Relaxed structures: In0.5625Ga0.4375As0.1875P0.8125/In0.875Ga0.125As0.8125P0.1875 on InP(001)

Each layer is strained to the substrate's lattice, and an alloy is one quasirandom cell.

A superlattice of the two layers (As23Ga13In35P25), relaxed in r2SCAN:
96
Lattice="8.3226 0 0 0 8.3226 0 0 0 35.0042" pbc="T T T"
Ga 4.188 4.25 0.645
In 8.312 4.222 0.711
In 4.176 8.247 0.672
In 0.007 8.258 0.691
P 6.116 4.185 2.037
P 2.222 4.304 2.032
P 6.242 8.322 2.143
P 2.103 8.195 2.159
In 2.134 2.123 3.434
In 6.191 2.124 3.538
Ga 2.177 6.21 3.493
In 6.162 6.219 3.557
P 0.038 2.193 4.885
As 0.127 6.133 4.865
P 4.12 2.08 5.02
P 4.039 6.244 4.994
In 0.064 0.041 6.272
Ga 4.099 0.008 6.28
Ga 0.062 4.115 6.262
Ga 4.105 4.155 6.258
P 6.244 4.146 7.418
P 6.13 0.019 7.521
P 2.087 4.135 7.619
P 2.196 0.024 7.723
Ga 2.12 6.209 8.9
In 6.207 6.209 8.891
Ga 2.119 2.116 8.991
In 6.206 2.119 8.975
P 0.116 2.068 10.296
As 0.102 6.255 10.275
P 4.046 2.192 10.397
As 4.062 6.127 10.388
In 0.077 0.028 11.838
In 4.105 0.039 11.782
In 0.067 4.131 11.785
Ga 4.092 4.111 11.808
P 6.138 4.125 13.046
P 6.225 0.03 13.178
P 2.184 4.211 13.259
P 2.125 8.251 13.374
In 6.159 6.195 14.529
In 6.202 2.126 14.629
Ga 2.173 6.2 14.614
In 2.117 2.104 14.753
As 0.076 6.212 15.909
P 4.09 6.141 16.049
P 8.275 2.082 16.102
P 4.208 2.181 16.215
Ga 4.164 4.208 17.482
In 8.306 4.175 17.534
In 4.201 8.274 17.506
In 8.255 8.282 17.509
As 2.188 4.181 18.942
As 6.122 4.291 18.995
As 2.072 8.313 18.988
P 6.222 8.194 19.059
In 6.21 2.053 20.411
In 2.101 2.091 20.5
In 2.133 6.243 20.546
Ga 6.174 6.278 20.488
P 4.276 6.268 21.947
As 8.203 6.252 21.92
As 4.184 2.066 22.039
As 8.292 2.073 21.991
In 4.193 4.229 23.484
In 8.295 4.182 23.513
In 4.222 8.264 23.542
In 8.261 8.304 23.568
As 2.088 4.177 25.05
As 6.235 4.166 25.088
As 2.097 8.31 25.073
P 6.223 8.316 25.101
In 6.218 2.047 26.605
In 6.222 6.273 26.61
In 2.104 2.089 26.651
In 2.097 6.236 26.654
As 8.294 2.04 28.186
As 4.179 6.164 28.233
As 8.302 6.274 28.16
As 4.191 2.158 28.255
Ga 4.198 4.174 29.676
In 8.282 4.177 29.684
In 4.213 8.309 29.74
In 8.244 8.294 29.801
As 2.183 4.173 31.074
As 6.135 4.247 31.205
As 2.096 8.32 31.24
P 6.195 8.221 31.343
In 2.118 2.138 32.702
In 6.201 2.072 32.711
In 2.164 6.194 32.73
Ga 6.144 6.241 32.695
As 8.212 6.224 34.053
As 0.011 2.091 34.221
P 4.269 6.152 34.19
As 4.149 2.18 34.322
